Relaxed structures: Au10In3 with Bi on 1 of 6 In sites

The cell and atoms relaxed within their starting symmetry. The learned potential PET-MAD chose the sites of any additives.

The crystal (Au20BiIn5), relaxed in r2SCAN:
{"group": "Pm", "cell": {"a": 10.744, "b": 4.693, "c": 10.826, "beta": 116.6}, "sites": [["Au", "1a", 0.0357, 0, 0.8456], ["Au", "1a", 0.0952, 0, 0.1327], ["Au", "1a", 0.221, 0, 0.5097], ["Au", "1a", 0.293, 0, 0.8187], ["Au", "1a", 0.4486, 0, 0.4219], ["Au", "1a", 0.51, 0, 0.7208], ["Au", "1a", 0.5869, 0, 0.0351], ["Au", "1a", 0.6803, 0, 0.335], ["Au", "1a", 0.7989, 0, 0.9341], ["Au", "1a", 0.9785, 0, 0.5601], ["Au", "1b", 0.0318, 0.5, 0.4402], ["Au", "1b", 0.1584, 0.5, 0.0233], ["Au", "1b", 0.3425, 0.5, 0.6823], ["Au", "1b", 0.4102, 0.5, 0.9979], ["Au", "1b", 0.5128, 0.5, 0.2966], ["Au", "1b", 0.5679, 0.5, 0.5958], ["Au", "1b", 0.7317, 0.5, 0.21], ["Au", "1b", 0.8011, 0.5, 0.5169], ["Au", "1b", 0.8622, 0.5, 0.8126], ["Au", "1b", 0.9318, 0.5, 0.1086], ["Bi", "1b", 0.2484, 0.5, 0.3392], ["In", "1a", 0.3607, 0, 0.126], ["In", "1a", 0.7414, 0, 0.6351], ["In", "1a", 0.9147, 0, 0.2655], ["In", "1b", 0.1078, 0.5, 0.7362], ["In", "1b", 0.6281, 0.5, 0.9001]]}
